Relaxed structures from a DFT study of these cases:
- an O vacancy with added N near the interface of amorphous HfO2 on amorphous In3GaZn2O8
- an O vacancy near the interface of amorphous HfO2 on amorphous In3GaZn2O8

They can include metastable forms and reference structures, such as a clean host or a free molecule. Learned potentials proposed many of the starting structures, and made any amorphous part.

A periodic cell (Ga10Hf40In30NO159Zn20, net moment 1 μB), relaxed in r2SCAN:
260
Lattice="11 0 0 0 11 0 0 0 26.6804" pbc="T T T"
O 4.342 5.74 0.328
In 1.723 9.252 0.259
O 5.064 0.009 0.509
Ga 0.841 4.085 0.741
O 3.471 8.259 0.726
In 9.624 1.838 0.946
O 10.512 5.396 0.908
Zn 5.07 1.875 1.079
O 0.397 7.791 1.125
O 7.005 5.297 1.425
Zn 6.902 7.386 1.421
O 7.415 9.656 1.476
O 8.849 7.338 1.576
In 9.614 9.385 1.787
O 0.586 2.615 1.91
O 0.704 10.217 1.899
In 1.885 0.958 1.985
O 1.942 5.05 1.987
In 4.867 9.505 1.955
In 3.661 6.504 2.114
Zn 7.224 0.42 2.276
In 8.885 5.263 2.338
O 3.575 2.166 2.417
Ga 0.733 6.457 2.401
O 9.239 0.404 2.467
O 6.429 2.274 2.506
Zn 5.926 4.117 2.457
O 9.149 3.199 2.756
O 5.389 7.609 2.761
O 3.135 10.415 2.93
Zn 3.034 3.801 3.306
O 2.115 7.342 3.29
O 4.607 5.022 3.472
O 5.79 10.71 3.535
O 10.509 5.92 3.662
In 1.541 9.252 3.695
Zn 4.253 0.862 3.826
O 10.266 9.086 3.882
Zn 7.754 2.451 3.963
In 0.012 3.393 3.977
O 0.71 1.276 4.244
O 7.889 5.622 4.237
In 9.959 0.131 4.497
In 5.779 6.579 4.669
In 9.247 7.375 4.674
O 1.872 3.948 4.809
O 8.016 0.695 4.923
O 7.292 8.097 4.873
In 6.648 9.947 5.312
O 3.522 1.359 5.486
O 9.798 3.653 5.624
O 7.053 3.109 5.678
O 3.849 6.918 5.672
O 1.864 9.319 5.748
Ga 8.093 4.659 5.857
In 1.56 1.148 6.21
In 2.648 5.256 6.246
O 4.76 9.72 6.327
O 6.335 5.527 6.385
O 10.672 0.042 6.498
Ga 3.367 8.48 6.516
O 9.915 7.934 6.555
Ga 4.283 0.427 6.902
In 7.654 1.432 6.926
Zn 5.518 3.606 6.921
Zn 0.334 9.172 6.967
O 7.481 10.361 7.196
O 5.6 1.58 7.415
O 8.852 5.311 7.439
O 1.036 5.536 7.479
In 10.604 3.985 7.64
O 3.864 4.28 7.568
O 2.751 0.301 7.886
O 0.873 2.261 7.899
Ga 9.171 7.046 7.945
O 9.107 2.324 8.05
Zn 6.343 6.086 8.194
O 2.855 8.104 8.251
In 10.345 0.584 8.545
O 6.368 4.103 8.842
O 7.569 7.547 8.768
O 0.521 9.773 8.841
Zn 1.513 6.726 8.981
In 7.056 9.656 9.078
Zn 2.178 1.939 9.31
O 10.449 7.027 9.286
Zn 5.464 1.304 9.423
In 2.663 9.797 9.521
O 5.025 10.376 9.58
O 7.331 1.251 9.74
In 8.06 3.332 9.706
In 4.349 4.456 9.658
O 9.082 10.039 9.704
O 4.016 2.413 9.846
O 10.02 4.267 9.791
O 5.316 6.45 9.852
Ga 10.541 8.813 10.24
O 2.676 5.691 10.263
O 10.431 1.227 10.5
O 2.318 0.468 10.715
O 1.353 8.063 10.711
Ga 9.843 5.934 10.792
O 1.699 2.997 11.141
In 7.021 7.104 11.056
In 8.565 0.535 11.249
In 3.8 7.212 11.157
O 6.74 9.176 11.189
O 8.043 5.281 11.317
O 9.181 7.672 11.322
In 10.679 3.052 11.552
O 3.585 9.195 11.577
Ga 5.197 10.154 11.568
Zn 0.791 0.395 11.842
O 8.552 2.736 11.788
In 3.58 1.933 11.911
O 4.117 4.053 12.009
In 2.12 4.787 12.145
O 10.803 9.716 12.067
O 5.47 0.929 12.224
O 10.925 5.247 12.155
O 5.426 6.896 12.53
In 1.345 8.362 12.79
Ga 8.046 4.161 12.852
O 10.823 1.527 13.12
In 9.14 8.822 13.095
O 8.146 10.773 13.09
O 2.586 6.614 13.214
Zn 5.091 5.133 13.251
O 2.587 1.006 13.545
O 5.219 9.919 13.687
N 6.492 3.923 13.791
O 1.237 3.926 13.947
O 10.707 7.5 13.852
Zn 5.859 8.098 13.996
O 7.724 7.756 14.071
Hf 6.341 0.499 14.242
O 9.159 4.593 14.272
Hf 10.98 5.587 14.348
Zn 3.369 10.384 14.325
Zn 9.725 0.735 14.612
Hf 1.151 2.024 14.689
O 2.216 8.8 14.677
O 5.117 1.949 15.111
O 4.295 5.315 15.116
Hf 3.142 6.977 15.343
O 8.047 0.493 15.419
O 0.431 10.969 15.378
O 10.368 2.481 15.6
Zn 8.279 6.76 15.554
O 4.873 8.026 15.667
Hf 5.698 3.928 15.794
O 1.453 5.937 15.816
O 2.411 2.365 16.237
O 9.953 5.914 16.183
O 5.837 10.798 16.198
O 6.976 5.421 16.323
O 3.079 10.723 16.286
Hf 9.171 3.87 16.419
O 7.404 2.815 16.461
Hf 1.33 9.743 16.647
Hf 4.302 1.192 16.875
O 7.616 7.943 17.045
Hf 5.789 8.956 17.204
Hf 7.753 0.942 17.342
O 2.478 7.832 17.294
O 4.579 3.392 17.378
O 10.761 8.275 17.355
O 0.122 4.125 17.574
Hf 0.628 6.413 17.645
O 9.451 10.693 17.672
Hf 2.009 3.323 17.914
O 9.238 2.101 18.23
O 8.622 4.677 18.21
O 5.909 1.27 18.349
Hf 7.061 6.032 18.312
Hf 9.019 8.816 18.339
O 5.28 7.394 18.41
O 4.461 9.913 18.524
O 7.2 10.022 18.535
O 1.264 10.669 18.465
O 3.327 1.865 18.69
O 2.163 5.203 18.709
O 0.87 2.148 19.119
Hf 10.47 0.573 19.223
O 5.961 4.816 19.294
Hf 3.564 8.148 19.34
Hf 5.217 3.001 19.45
Hf 10.044 3.688 19.419
O 10.659 5.881 19.499
O 8.311 7.188 19.483
O 1.459 7.725 19.739
O 9.99 9.477 20.001
Hf 5.886 10.703 20.05
Hf 2.481 0.665 20.1
O 6.814 2.46 20.509
Hf 1.507 5.787 20.638
O 3.604 6.59 20.648
O 4.502 1.044 20.74
O 9.807 1.948 20.699
O 8.707 4.503 20.726
O 2.703 9.701 20.73
O 5.076 9.045 20.915
O 0.615 0.184 21.004
O 0.476 3.997 21.031
O 4.259 3.701 21.131
Hf 9.276 6.352 21.128
Hf 0.683 9.073 21.193
O 7.325 10.678 21.394
O 2.28 1.925 21.72
O 0.082 6.981 21.882
Hf 7.486 3.492 21.999
Hf 0.295 2.148 22.078
O 8.02 7.62 22.091
Hf 4.381 5.502 22.206
O 6.396 5.21 22.371
O 2.246 5.64 22.533
Hf 4.137 2.153 22.647
Hf 3.894 9.133 22.584
Hf 8.196 9.533 22.667
O 1.949 8.564 22.822
O 10.211 9.402 22.8
O 4.18 0.031 23.114
O 8.841 5.362 23.08
O 6.18 2.366 23.255
O 8.898 2.608 23.276
O 4.788 7.367 23.274
O 4.027 4.061 23.618
O 0.594 0.675 23.723
O 0.431 3.255 23.81
Hf 7.25 6.59 23.798
Hf 1.344 6.868 23.826
O 7.26 8.652 24.265
O 8.608 10.921 24.257
Hf 9.722 4.205 24.538
O 3.209 1.841 24.555
Hf 7.517 1.707 24.678
Hf 10.501 10.25 24.691
O 6.127 0.19 24.918
O 10.922 5.909 24.901
O 3.734 9.198 24.862
O 5.751 5.791 24.997
O 2.796 6.304 25.054
O 0.577 8.503 25.241
Hf 4.12 0.12 25.257
Hf 1.17 1.896 25.265
O 8.045 3.511 25.491
O 8.396 6.273 25.49
Hf 3.864 4.312 25.591
Hf 4.48 7.381 25.592
Hf 7.275 9.895 26.078
O 10.839 0.57 26.201
O 10.601 3.128 26.196
O 9.282 9.151 26.216
O 5.297 3.141 26.343
O 2.171 3.511 26.279
Zn 6.761 4.689 26.301
Hf 10.024 7.113 26.351
O 2.381 0.314 26.506
O 7.923 0.966 26.641
O 6.036 8.291 26.561

A periodic cell (Ga10Hf40In30NO159Zn20, charge -1), relaxed in r2SCAN:
260
Lattice="11 0 0 0 11 0 0 0 26.6804" pbc="T T T"
O 4.346 5.739 0.326
In 1.726 9.249 0.259
O 5.062 0.013 0.515
Ga 0.84 4.085 0.744
O 3.474 8.259 0.727
O 10.509 5.395 0.915
In 9.623 1.838 0.954
Zn 5.071 1.878 1.086
O 0.4 7.788 1.127
O 7.007 5.297 1.43
Zn 6.903 7.386 1.42
O 7.413 9.659 1.477
O 8.849 7.34 1.58
In 9.609 9.388 1.793
O 0.585 2.615 1.915
O 0.699 10.216 1.897
In 1.882 0.956 1.986
O 1.942 5.054 1.982
In 4.867 9.507 1.955
In 3.659 6.505 2.108
Zn 7.221 0.422 2.28
In 8.885 5.264 2.347
O 3.572 2.161 2.419
Ga 0.731 6.457 2.405
O 9.232 0.407 2.48
O 6.43 2.278 2.516
Zn 5.93 4.12 2.466
O 9.142 3.197 2.765
O 5.386 7.608 2.757
O 3.129 10.411 2.928
Zn 3.031 3.8 3.298
O 2.114 7.344 3.289
O 4.601 5.023 3.468
O 5.787 10.711 3.537
O 10.505 5.928 3.666
In 1.531 9.253 3.696
Zn 4.244 0.854 3.835
O 10.258 9.089 3.884
Zn 7.749 2.444 3.987
In 0 3.382 3.988
O 7.885 5.622 4.242
O 0.695 1.272 4.253
In 9.942 0.129 4.517
In 5.772 6.588 4.668
In 9.238 7.377 4.679
O 1.862 3.955 4.789
O 7.285 8.11 4.854
O 8.006 0.702 4.955
In 6.642 9.955 5.326
O 3.502 1.351 5.486
O 9.791 3.664 5.633
O 7.048 3.105 5.698
O 3.837 6.929 5.658
O 1.845 9.318 5.746
Ga 8.082 4.66 5.869
In 1.545 1.148 6.225
In 2.62 5.276 6.223
O 4.742 9.723 6.315
O 6.319 5.534 6.377
O 10.66 0.043 6.51
Ga 3.352 8.485 6.513
O 9.896 7.947 6.555
Ga 4.26 0.421 6.91
Zn 5.499 3.603 6.906
In 7.624 1.431 6.992
Zn 0.325 9.171 6.982
O 7.457 10.354 7.209
O 5.562 1.583 7.422
O 8.832 5.324 7.446
O 1.012 5.559 7.45
O 3.83 4.271 7.525
In 10.595 3.992 7.659
O 2.73 0.291 7.892
O 0.872 2.269 7.903
Ga 9.146 7.063 7.949
O 9.096 2.343 8.076
Zn 6.344 6.083 8.194
O 2.831 8.106 8.239
In 10.329 0.589 8.555
O 7.538 7.566 8.75
O 6.334 4.096 8.807
O 0.502 9.773 8.847
Zn 1.477 6.739 8.97
In 7.034 9.679 9.112
Zn 2.143 1.931 9.348
O 10.427 7.041 9.281
Zn 5.429 1.312 9.448
In 2.643 9.784 9.536
In 4.307 4.476 9.6
O 4.984 10.374 9.593
O 7.304 1.198 9.673
In 8.036 3.394 9.741
O 9.063 10.041 9.724
O 10.083 4.265 9.777
O 5.275 6.445 9.845
O 3.993 2.444 9.869
O 2.634 5.686 10.234
Ga 10.52 8.817 10.258
O 10.478 1.205 10.501
O 2.337 0.458 10.733
O 1.342 8.07 10.706
Ga 9.816 5.923 10.779
In 7.015 7.059 11.036
O 8.035 5.266 11.142
In 8.562 0.587 11.238
O 1.675 2.979 11.182
In 3.773 7.18 11.176
O 6.662 9.098 11.192
O 9.178 7.679 11.333
In 10.632 3.051 11.567
O 3.567 9.157 11.613
Ga 5.162 10.137 11.579
O 8.549 2.703 11.707
Zn 0.797 0.402 11.856
In 3.574 1.955 11.932
O 4.053 4.134 12.022
In 2.04 4.81 12.121
O 10.803 9.724 12.078
O 5.433 0.91 12.203
O 10.893 5.264 12.171
O 5.408 6.751 12.568
In 1.331 8.378 12.797
Zn 7.999 4.148 12.919
O 8.1 10.752 13.045
O 10.817 1.527 13.137
In 9.121 8.829 13.097
Ga 5.12 5.008 13.249
O 2.564 6.627 13.187
O 2.591 1.008 13.553
O 5.232 9.91 13.696
N 6.403 3.844 13.807
O 10.696 7.531 13.879
O 1.236 3.941 13.967
Zn 5.863 8.075 13.985
O 7.719 7.731 14.068
Hf 6.345 0.522 14.224
Zn 3.384 10.392 14.336
O 9.236 4.602 14.399
Hf 10.978 5.612 14.374
Zn 9.754 0.724 14.63
Hf 1.159 2.043 14.69
O 2.24 8.788 14.681
O 4.306 5.319 14.974
O 5.092 1.884 15.158
Hf 3.156 6.98 15.323
O 8.062 0.495 15.389
O 0.458 10.941 15.369
Zn 8.276 6.709 15.543
O 10.399 2.426 15.654
Hf 5.804 3.892 15.73
O 4.894 8.003 15.674
O 1.49 5.94 15.833
O 5.891 10.781 16.217
O 2.405 2.329 16.254
O 9.996 5.97 16.261
O 3.111 10.697 16.296
Hf 9.235 3.874 16.412
O 6.957 5.454 16.375
O 7.456 2.812 16.454
Hf 1.351 9.741 16.651
Hf 4.321 1.176 16.898
O 7.642 7.953 17.043
Hf 5.819 8.95 17.202
Hf 7.774 0.928 17.324
O 2.518 7.834 17.313
O 4.561 3.395 17.375
O 10.805 8.296 17.377
O 0.15 4.117 17.583
Hf 0.643 6.418 17.651
O 9.475 10.688 17.657
Hf 2.053 3.318 17.917
O 8.636 4.658 18.219
O 9.246 2.076 18.265
Hf 7.076 6.02 18.329
Hf 9.041 8.813 18.331
O 5.937 1.277 18.352
O 5.302 7.398 18.429
O 4.487 9.918 18.537
O 1.285 10.672 18.474
O 7.229 10.023 18.552
O 3.343 1.862 18.716
O 2.181 5.201 18.728
O 0.889 2.149 19.133
Hf 10.485 0.57 19.223
O 5.975 4.821 19.334
Hf 3.576 8.149 19.318
Hf 5.22 3.01 19.428
Hf 10.06 3.678 19.418
O 10.676 5.874 19.51
O 8.342 7.19 19.486
O 1.464 7.724 19.747
O 10.003 9.485 20.005
Hf 2.494 0.659 20.108
Hf 5.915 10.718 20.054
O 6.812 2.451 20.514
Hf 1.521 5.785 20.637
O 9.822 1.944 20.715
O 8.726 4.498 20.739
O 3.617 6.609 20.656
O 2.722 9.692 20.733
O 4.514 1.041 20.753
O 5.113 9.066 20.939
O 0.632 0.181 21.015
O 0.488 3.997 21.047
O 4.261 3.7 21.128
Hf 9.291 6.349 21.127
Hf 0.696 9.072 21.191
O 7.351 10.697 21.407
O 2.293 1.922 21.731
O 0.091 6.982 21.893
Hf 7.491 3.484 21.99
Hf 0.31 2.151 22.078
O 8.029 7.618 22.092
Hf 4.393 5.499 22.192
O 6.408 5.206 22.375
O 2.261 5.641 22.536
Hf 4.147 2.154 22.643
Hf 3.91 9.132 22.578
Hf 8.206 9.531 22.666
O 1.959 8.564 22.826
O 10.219 9.403 22.807
O 4.181 0.031 23.122
O 8.852 5.369 23.091
O 6.187 2.366 23.263
O 8.898 2.61 23.284
O 4.8 7.364 23.282
O 4.038 4.064 23.617
O 0.604 0.673 23.733
O 0.435 3.253 23.819
Hf 7.257 6.589 23.797
Hf 1.35 6.868 23.82
O 7.269 8.651 24.268
O 8.612 10.92 24.265
Hf 9.725 4.206 24.54
O 3.217 1.847 24.563
Hf 7.522 1.71 24.68
Hf 10.507 10.252 24.694
O 6.131 0.19 24.924
O 10.93 5.909 24.908
O 3.741 9.198 24.867
O 5.761 5.789 25.001
O 2.8 6.303 25.056
O 0.58 8.504 25.244
Hf 4.123 0.121 25.257
Hf 1.174 1.897 25.27
O 8.052 3.51 25.502
O 8.399 6.275 25.497
Hf 3.868 4.31 25.587
Hf 4.486 7.379 25.585
Hf 7.28 9.894 26.077
O 10.839 0.574 26.207
O 10.604 3.129 26.204
O 9.287 9.152 26.223
O 5.301 3.143 26.349
O 2.175 3.513 26.284
Zn 6.765 4.689 26.306
Hf 10.028 7.113 26.354
O 2.382 0.313 26.508
O 7.925 0.966 26.648
O 6.038 8.292 26.562

A periodic cell (Ga10Hf40In30NO159Zn20, net moment 1 μB), relaxed in r2SCAN:
260
Lattice="11 0 0 0 11 0 0 0 26.6804" pbc="T T T"
O 7.897 0.962 0.003
O 4.321 5.727 0.33
In 1.719 9.251 0.264
O 5.055 0.002 0.53
Ga 0.835 4.079 0.748
O 3.457 8.248 0.745
O 10.511 5.393 0.916
In 9.621 1.827 0.956
Zn 5.06 1.877 1.067
O 0.393 7.785 1.135
O 6.979 5.297 1.44
Zn 6.904 7.397 1.431
O 7.429 9.629 1.48
O 8.852 7.328 1.6
In 9.625 9.379 1.807
O 0.568 2.613 1.914
O 0.717 10.197 1.927
In 1.868 0.949 2.017
O 1.927 5.023 2.023
In 4.854 9.492 1.965
In 3.655 6.484 2.118
Zn 7.226 0.414 2.231
In 8.869 5.255 2.327
O 3.556 2.167 2.391
Ga 0.727 6.45 2.404
O 9.241 0.395 2.489
O 6.386 2.254 2.543
Zn 5.918 4.105 2.477
O 9.117 3.19 2.752
O 5.379 7.594 2.771
O 3.144 10.414 2.967
Zn 3.018 3.774 3.327
O 2.115 7.314 3.307
O 4.584 5.003 3.491
O 5.823 10.691 3.525
O 10.515 5.881 3.67
In 1.572 9.23 3.735
Zn 4.318 0.888 3.772
O 10.293 9.077 3.904
Zn 7.749 2.398 3.973
In 10.979 3.42 3.95
O 0.714 1.294 4.219
O 7.89 5.612 4.227
In 9.987 0.126 4.523
In 5.793 6.567 4.657
In 9.262 7.359 4.68
O 1.86 3.84 4.867
O 7.304 8.08 4.874
O 8.049 0.682 4.967
In 6.681 9.94 5.308
O 3.582 1.442 5.414
O 9.792 3.654 5.624
O 7.065 3.071 5.685
O 3.888 6.891 5.718
Ga 8.08 4.64 5.839
O 1.897 9.173 5.794
In 1.6 1.411 6.154
In 2.657 5.241 6.223
O 4.763 9.747 6.294
O 6.319 5.488 6.358
O 10.777 0.096 6.504
O 9.903 7.992 6.548
Ga 3.438 8.458 6.55
Ga 4.296 0.471 6.817
Zn 5.507 3.57 6.857
In 7.648 1.407 6.995
Zn 0.351 9.2 6.955
O 7.486 10.329 7.197
O 5.592 1.574 7.448
O 8.826 5.372 7.4
O 1.001 5.584 7.379
O 3.843 4.206 7.522
In 10.563 4.022 7.631
O 2.746 0.435 7.778
O 0.899 2.37 7.901
Ga 9.125 7.119 7.926
O 9.117 2.328 8.081
Zn 6.455 6.057 8.161
O 3.045 8.142 8.368
In 10.406 0.583 8.534
O 6.4 4.07 8.77
O 7.537 7.592 8.756
O 0.617 9.733 8.849
Zn 1.326 6.583 8.98
In 7.078 9.727 9.123
O 10.371 7.037 9.279
Zn 2.159 2.092 9.359
In 2.713 10.039 9.374
Zn 5.449 1.286 9.486
O 7.33 1.05 9.638
In 4.423 4.443 9.582
O 4.927 10.361 9.601
In 8.07 3.367 9.719
O 9.169 9.997 9.688
O 10.073 4.299 9.758
O 5.364 6.403 9.82
O 4.046 2.463 9.914
O 2.705 5.588 10.105
Ga 10.601 8.78 10.248
In 3.673 7.439 10.376
O 10.548 1.193 10.473
O 2.368 0.546 10.709
O 1.365 7.783 10.673
Ga 9.77 5.918 10.814
O 1.702 3.028 11.147
In 7.032 7.106 11.096
In 8.633 0.536 11.209
O 7.995 5.247 11.215
O 6.664 9.166 11.17
O 9.189 7.671 11.367
In 10.648 3.043 11.541
O 8.565 2.666 11.634
O 3.529 9.093 11.591
Ga 5.131 10.141 11.631
Zn 0.861 0.389 11.88
In 3.574 1.99 11.969
In 2.035 4.87 12.012
O 0.023 9.63 12.016
O 5.446 0.969 12.124
O 4.124 4.148 12.149
O 10.897 5.224 12.15
O 5.613 6.871 12.661
In 1.594 8.295 12.711
Zn 7.884 4.063 12.889
O 10.837 1.548 13.092
In 9.339 8.812 13.133
O 8.366 10.742 13.059
Ga 4.548 5.546 13.235
O 2.794 6.494 13.255
O 2.533 0.992 13.524
O 5.229 10.055 13.661
O 10.904 7.454 13.802
N 6.62 3.049 13.897
O 1.252 3.942 13.921
Zn 5.984 8.281 13.991
Hf 6.33 0.808 14.213
O 7.841 7.925 14.162
O 9.098 4.692 14.342
Hf 10.97 5.548 14.364
Zn 3.403 10.441 14.376
Zn 9.684 0.71 14.495
Hf 1.112 2.055 14.695
O 2.288 8.762 14.673
O 4.41 5.332 15.054
O 4.843 1.866 15.169
O 8.016 0.592 15.36
O 0.39 10.967 15.356
Zn 8.248 6.696 15.499
Hf 3.144 7.08 15.483
O 10.331 2.52 15.566
O 4.925 8.06 15.643
Hf 5.716 3.829 15.727
O 1.491 5.917 15.841
O 9.973 5.949 16.231
O 2.321 2.346 16.289
O 6.973 5.375 16.291
O 3.042 10.695 16.311
O 5.882 10.865 16.261
Hf 9.129 3.898 16.39
O 7.363 2.8 16.497
Hf 1.264 9.782 16.667
Hf 4.273 1.139 16.972
O 7.595 7.917 17.057
Hf 5.803 8.991 17.207
Hf 7.725 0.9 17.317
O 2.492 7.871 17.319
O 4.628 3.341 17.352
O 10.766 8.281 17.366
O 0.064 4.111 17.591
Hf 0.577 6.386 17.632
O 9.434 10.67 17.649
Hf 1.941 3.312 17.944
O 8.578 4.665 18.212
O 9.194 2.065 18.264
Hf 7.036 6.03 18.278
Hf 9.001 8.795 18.334
O 5.918 1.271 18.42
O 5.245 7.428 18.395
O 4.448 9.968 18.524
O 1.222 10.693 18.474
O 7.198 10.007 18.563
O 3.3 1.915 18.747
O 2.123 5.203 18.709
Hf 10.415 0.565 19.243
O 0.82 2.141 19.157
O 5.912 4.857 19.292
Hf 5.207 3.032 19.448
Hf 9.986 3.673 19.425
Hf 3.563 8.182 19.363
O 10.629 5.892 19.5
O 8.28 7.176 19.483
O 1.449 7.745 19.763
O 9.961 9.475 20.007
Hf 2.445 0.688 20.132
Hf 5.873 10.732 20.065
O 6.776 2.495 20.552
Hf 1.48 5.8 20.632
O 3.587 6.6 20.642
O 9.759 1.95 20.728
O 8.672 4.512 20.735
O 4.472 1.043 20.773
O 2.675 9.726 20.751
O 5.042 9.054 20.911
O 0.578 0.192 21.023
O 0.436 4.005 21.037
O 4.231 3.708 21.135
Hf 9.25 6.356 21.123
Hf 0.66 9.079 21.203
O 7.298 10.688 21.425
O 2.252 1.935 21.751
O 0.056 6.988 21.889
Hf 7.474 3.505 22.034
Hf 0.26 2.164 22.089
O 8.003 7.624 22.105
Hf 4.36 5.508 22.193
O 6.374 5.218 22.386
O 2.228 5.647 22.526
Hf 3.872 9.141 22.594
Hf 4.123 2.16 22.652
Hf 8.176 9.537 22.685
O 1.929 8.569 22.833
O 10.189 9.408 22.816
O 4.164 0.033 23.137
O 8.815 5.351 23.096
O 6.165 2.375 23.29
O 8.885 2.604 23.309
O 4.765 7.376 23.282
O 4.008 4.071 23.616
O 0.575 0.679 23.74
O 0.418 3.26 23.825
Hf 7.236 6.589 23.808
Hf 1.328 6.867 23.824
O 7.244 8.648 24.282
O 8.588 10.919 24.29
O 3.202 1.851 24.573
Hf 9.709 4.204 24.556
Hf 7.496 1.712 24.707
Hf 10.488 10.249 24.704
O 6.114 0.187 24.941
O 10.907 5.911 24.906
O 3.711 9.2 24.882
O 5.738 5.794 25.007
O 2.779 6.302 25.057
Hf 4.107 0.122 25.27
Hf 1.159 1.894 25.275
O 0.566 8.501 25.253
O 8.039 3.509 25.526
O 8.383 6.275 25.509
Hf 3.854 4.303 25.586
Hf 4.46 7.378 25.596
Hf 7.266 9.882 26.086
O 10.83 0.563 26.221
O 10.592 3.122 26.207
O 9.276 9.143 26.229
O 5.298 3.135 26.333
O 2.16 3.515 26.285
Zn 6.747 4.697 26.311
Hf 10.019 7.115 26.355
O 2.371 0.315 26.521
O 6.015 8.289 26.576
